Relaxed structures: amorphous Al59Si41 oxynitride with 45% N

A learned potential made each cell by melting and quenching, and DFT then relaxed it at 0 K.

A cell of the glass, with its volume free (Al25N27O33Si18), relaxed in r2SCAN+rVV10:
103
Lattice="10.4999 0 0 0 10.4999 0 0 0 10.4999" pbc="T T T"
O 7.836 3.333 0.092
Si 4.033 6.891 0.197
Si 9.504 6.434 0.256
Al 0.992 1.861 0.487
O 4.588 2.066 0.526
N 10.263 4.953 0.455
O 3.14 5.481 0.539
O 6.694 8.368 0.493
Al 4.162 3.867 0.576
Al 1.51 4.728 0.715
N 1.528 8.628 0.875
Al 6.588 2.36 0.991
Si 6.743 9.924 1.035
Al 10.165 8.774 1.102
O 8.384 10.055 1.304
Al 9.013 3.6 1.524
Al 3.973 0.718 1.62
O 5.605 3.959 1.581
O 10.19 2.185 1.655
N 9.346 7.246 1.702
O 4.1 7.691 1.652
N 2.167 1.16 1.801
N 5.455 10.246 2.123
O 2.132 3.994 2.271
Al 2.402 7.933 2.325
Al 9.094 0.799 2.394
N 7.79 2.198 2.44
O 8.131 5.009 2.523
N 0.018 9.797 2.629
Al 6.418 4.712 2.933
Si 1.553 10.494 2.906
Si 9.297 6.233 2.997
Al 4.816 8.867 3.138
Al 2.27 2.453 3.338
N 10.366 4.963 3.366
O 4.066 2.086 3.457
Si 1.562 5.039 3.493
O 6.103 6.262 3.481
N 2.218 6.546 3.479
N 2.771 9.414 3.463
O 6.793 8.721 3.791
O 1.179 1.187 4.106
Si 9.867 9.139 4.122
N 8.877 0.099 4.306
Al 7.651 2.31 4.261
O 6.235 3.571 4.3
N 9.475 7.44 4.286
Si 6.247 7.364 4.638
Si 5.112 2.37 4.742
N 1.655 3.745 4.702
N 4.662 7.979 4.767
Al 7.16 10.098 4.832
Al 10.286 4.021 4.927
Al 3.416 6.69 4.912
O 9.299 2.583 5.047
N 6.383 1.269 5.171
O 3.811 5.051 5.228
Al 10.301 0.924 5.297
O 0.518 9.515 5.273
Al 2.409 9.168 5.351
Si 9.083 6.817 5.85
Si 2.895 3.927 5.933
N 7.335 6.913 5.902
N 4.016 2.606 6.046
O 9.951 5.377 6.078
O 2.465 7.562 6.213
N 2.781 0.036 6.442
N 7.254 9.645 6.555
O 0.266 1.195 7.074
Si 3.862 1.207 7.08
Si 7.603 8.166 7.131
Al 6.878 0.784 7.151
N 9.303 7.787 7.208
N 2.018 4.191 7.352
O 4.28 5.956 7.647
Si 1.69 0.358 7.743
Al 0.394 4.965 7.657
N 5.284 0.932 7.913
O 8.267 1.512 7.931
Al 2.832 6.936 7.864
O 6.637 4.577 8.217
Si 9.735 2.053 8.287
N 9.663 3.756 8.268
O 1.063 6.519 8.274
N 2.781 1.495 8.446
Al 0.142 8.073 8.378
O 6.812 7.846 8.499
Al 2.693 3.251 8.714
Si 5.221 5.171 8.656
N 1.321 9.492 8.685
Al 8.096 4.265 9.112
O 4.296 3.905 9.265
N 3.328 7.762 9.448
Al 4.771 0.831 9.601
O 0.033 1.452 9.581
Si 6.781 7.166 9.93
O 8.072 6.052 9.965
O 9.854 7.873 9.951
Si 2.417 9.081 10.007
N 5.457 6.138 10.117
O 2.021 3.259 10.376
O 3.603 10.236 10.441
O 6.478 0.678 10.454

A cell of the glass, with its volume free (Al25N25O32Si16), relaxed in r2SCAN+rVV10:
98
Lattice="10.3626 0 0 0 10.3626 0 0 0 10.3626" pbc="T T T"
O 5.86 9.243 0
Al 8.68 2.455 0.12
O 6.432 6.273 0.129
O 0.087 2.732 0.383
Si 5.731 3.109 0.537
N 8.585 9.266 0.521
O 4.593 4.265 0.611
Si 5.154 0.138 0.863
Si 1.414 2.041 0.948
N 3.645 9.761 1.097
Al 0.451 5.783 1.195
O 9.927 7.378 1.178
O 9.308 4.883 1.379
N 0.984 0.549 1.637
O 8.402 1.552 1.735
Si 5.969 6.297 1.671
Al 9.513 0.143 1.767
O 2.512 2.902 1.752
Al 3.337 4.599 1.79
Si 8.594 8.167 2.009
O 6.095 2.747 2.094
N 6.104 0.216 2.242
O 4.386 6.421 2.245
Si 2.411 10.087 2.185
O 1.943 5.761 2.266
N 6.825 7.736 2.463
N 6.732 5.135 2.614
Si 6.974 1.563 2.691
Si 8.397 4.899 2.691
Al 2.867 7.056 3.097
N 2.07 8.704 3.144
N 9.252 9.283 3.094
Al 5.8 9.113 3.157
O 3.097 0.761 3.355
O 8.905 3.565 3.505
O 3.809 3.998 3.493
Al 2.776 2.524 3.615
N 8.75 6.28 3.699
O 1.229 3.328 3.82
Al 6.946 6.435 3.945
Al 0.387 8.947 4.061
O 7.173 1.61 4.268
N 4.629 8.891 4.443
Si 10.189 3.547 4.455
Al 2.933 9.653 4.66
Al 4.316 5.053 4.763
O 3.17 6.467 4.911
O 1.175 10.354 4.869
N 0.448 7.453 5.057
Si 9.532 6.452 5.172
N 5.777 6.085 5.297
O 9.936 4.828 5.537
O 2.84 2.042 5.583
O 10.092 2.413 5.614
Al 4.819 7.661 5.719
Si 7.116 1.741 5.916
Al 1.101 1.332 5.966
O 4.682 3.875 6.066
Al 1.819 7.069 6.121
O 8.418 6.918 6.321
O 8.274 0.725 6.412
N 5.502 1.231 6.44
N 7.478 3.366 6.409
O 2.605 8.716 6.364
Si 4.215 2.343 6.516
Al 6.278 4.711 6.55
Al 9.23 3.559 6.812
O 5.366 8.296 7.244
N 0.784 0.642 7.592
N 1.43 6.116 7.551
Al 5.442 10.084 7.603
Al 9.132 0.135 7.81
Si 8.654 7.302 7.924
Al 1.956 9.596 7.897
O 3.707 2.577 8.038
N 0.063 3.578 8.119
O 6.238 5.471 8.111
N 9.448 8.731 8.268
N 3.73 10.247 8.529
O 7.05 10.288 8.482
Si 0.375 5.182 8.579
N 9.055 5.845 8.713
Al 0.495 2.002 8.843
Al 5.551 7.002 8.768
O 7.234 7.759 8.795
Al 2.249 6.697 9.122
Si 3.679 1.454 9.212
O 9.224 1.246 9.258
N 3.94 7.174 9.437
Al 7.456 5.133 9.464
N 1.613 8.579 9.469
Si 7.357 9.211 9.658
O 2.128 1.766 9.814
Al 3.425 8.832 9.889
N 1.253 5.447 10.027
Al 10.209 8.451 9.952
N 7.215 3.458 10.12
N 4.946 1.619 10.351

A cell of the glass, with its volume free (Al24N26O31Si17), relaxed in r2SCAN+rVV10:
98
Lattice="10.3625 0 0 0 10.3625 0 0 0 10.3625" pbc="T T T"
O 6.939 4.95 0.027
O 0.912 9.779 0.148
N 1.846 6.839 0.201
O 1.2 4.016 0.317
O 7.189 7.431 0.25
Si 3.484 6.65 0.454
Si 8.818 7.392 0.583
Al 4.199 9.623 0.608
N 5.938 10.317 0.654
Al 7.727 9.88 0.857
Al 0.953 5.515 1.035
Al 4.088 3.729 1.343
O 0.586 1.656 1.371
O 9.576 6.177 1.368
Si 1.333 0.109 1.502
O 3.926 8 1.506
Al 7.162 4.332 1.618
O 2.995 0.133 1.702
O 8.733 8.645 1.686
N 5.908 3.1 1.841
N 3.817 5.547 1.754
Al 6.339 1.284 1.911
N 8.206 0.851 2.041
O 8.813 3.802 2.021
Al 9.434 2.193 2.308
N 3.372 2.654 2.689
O 0.938 4.941 2.726
Si 3.811 6.85 2.837
N 0.708 9.741 2.9
Al 9.292 5.294 2.96
O 7.345 5.589 2.963
Al 9.171 9.854 3.094
Al 3.524 0.865 3.374
N 5.431 0.959 3.529
Al 5.187 2.821 3.497
N 2.278 7.14 3.728
N 5.089 7.179 3.876
O 9.815 2.361 4.009
Si 1.59 8.775 4.031
Si 1.2 5.785 4.121
Si 6.698 6.615 4.144
O 3.126 9.523 4.222
Al 2.9 3.382 4.268
O 7.827 7.77 4.271
N 9.957 6.095 4.463
N 8.541 0.056 4.71
Al 6.734 0.433 4.71
N 4.596 3.983 4.694
O 2.771 1.695 4.981
Al 4.384 8.461 4.968
O 1.958 4.639 5.108
Si 8.967 1.638 5.184
Al 9.323 7.616 5.239
O 7.3 2.104 5.437
N 0.541 8.662 5.352
O 5.9 9.348 5.385
N 6.572 5.776 5.678
Si 5.24 4.653 6.034
O 4.638 0.674 6.637
Si 3.104 1.343 6.569
O 9.461 2.332 6.599
O 3.973 5.502 6.864
N 4.16 8.345 6.919
Si 0.678 9.465 6.864
Si 5.426 9.611 6.95
Al 2.362 4.52 6.973
Si 7.685 5.922 6.988
N 8.819 7.186 6.991
N 2.166 0.003 7.077
Al 7.302 2.895 7.093
O 5.797 3.707 7.19
N 2.988 2.806 7.445
O 8.315 4.444 7.42
N 9.625 10.008 7.488
N 0.783 5.054 7.658
Al 9.988 3.654 7.769
Al 4.724 6.794 7.825
Al 0.074 6.693 7.934
N 1.38 8.14 7.947
Si 2.853 9.035 7.925
N 6.562 9.41 8.087
O 6.54 6.362 8.157
Al 8.421 8.829 8.236
O 7.448 1.732 8.368
Al 9.133 1.03 8.549
O 4.77 1.395 9.115
Si 3.598 2.486 9.067
Al 6.321 0.567 9.178
N 10.046 2.456 9.164
O 3.457 9.224 9.413
N 9.583 7.61 9.474
N 4.665 6.652 9.627
O 8.363 10.161 9.667
Si 6.301 6.284 9.832
Al 0.971 8.232 9.796
O 2.318 1.778 9.854
O 3.963 3.771 9.964
Si 0.932 2.525 10.236

A cell of the glass, with its volume free (Al25N27O33Si18), relaxed in r2SCAN+rVV10:
103
Lattice="10.4643 0 0 0 10.4643 0 0 0 10.4643" pbc="T T T"
N 4.131 4.801 0.176
N 0.15 9.799 0.245
N 9.566 2.294 0.384
Si 2.949 0.585 0.499
O 2.686 9.368 0.492
Si 0.081 0.961 0.853
O 4.434 7.399 0.987
Si 1.257 8.851 1.085
Al 5.185 9.178 1.084
O 9.898 5.073 1.214
Al 9.494 6.865 1.233
N 1.686 1.494 1.287
N 0.878 7.22 1.27
N 4.387 0.376 1.474
Al 5.59 1.797 1.515
O 7.008 9.399 1.544
O 7.295 2.206 1.749
O 7.662 6.281 1.725
Al 3.989 4.637 1.96
O 9.71 0.583 2.283
O 4.531 3.035 2.277
N 2.184 4.666 2.434
Si 1.516 6.209 2.533
Al 8.822 2.063 2.556
Al 1.583 2.878 2.608
O 1.234 9.36 2.711
Si 4.421 7.202 2.784
Al 9.618 4.658 2.927
O 10.282 3.069 3.032
N 5.231 5.72 2.96
N 5.199 8.643 3.05
Si 6.952 5.798 3.16
N 2.758 7.219 3.312
O 9.056 8.609 3.252
Al 7.147 8.723 3.259
Al 4.409 10.256 3.438
O 10.461 6.128 3.509
Al 10.207 9.93 3.556
N 8.002 4.567 3.838
Al 4.295 2.539 3.927
N 5.404 1.176 3.96
Si 2.058 8.597 4.014
O 7.428 7.08 4.123
O 8.28 1.582 4.201
N 2.453 2.281 4.19
N 2.928 9.925 4.538
Al 9.356 7.314 4.55
O 0.656 8.327 4.846
O 7.079 9.678 4.799
N 0.29 0.662 4.948
Si 2.022 0.826 5.05
Al 6.773 1.032 5.098
O 4.295 3.709 5.318
Si 9.339 1.504 5.477
Si 8.194 4.478 5.578
Al 2.646 3.162 5.864
O 9.252 5.797 6.05
O 9.09 8.358 5.999
N 9.308 3.17 6.052
O 6.478 2.395 6.253
N 6.691 4.937 6.343
Si 7.788 9.3 6.266
Si 5.529 3.726 6.44
N 8.338 0.481 6.507
O 1.406 4.014 6.614
N 2.618 1.375 6.66
O 2.071 7.595 6.744
Al 0.516 8.462 6.747
O 4.572 6.461 6.957
Si 0.027 3.515 7.298
N 6.671 8.488 7.26
Al 6.314 6.565 7.362
Si 3.389 7.362 7.596
N 5.358 0.501 7.69
N 4.64 3.099 7.837
Si 9.425 6.021 7.756
Si 3.917 1.373 7.851
O 3.99 8.839 7.932
N 0.3 9.899 7.892
O 0.162 2.012 8.007
Al 1.477 0.779 8.121
O 10.258 7.378 8.054
Si 5.5 9.357 8.144
Al 9.165 0.78 8.167
Al 6.365 1.908 8.218
O 7.899 6.193 8.235
N 10.077 4.637 8.491
O 8.015 2.081 8.694
O 3.137 6.787 9.121
Al 9.898 8.826 9.242
O 8.453 10.005 9.208
N 2.957 1.137 9.277
O 5.828 6.459 9.395
Al 4.617 3.434 9.651
O 5.853 9.197 9.806
Al 7.492 6.107 10.04
N 5.832 2.221 10.127
Si 4.331 6.353 10.109
Al 9.68 4.057 10.224
O 7.881 4.372 10.235
N 8.678 7.614 10.28
Al 7.654 2.582 10.432
Al 7.59 9.082 10.388
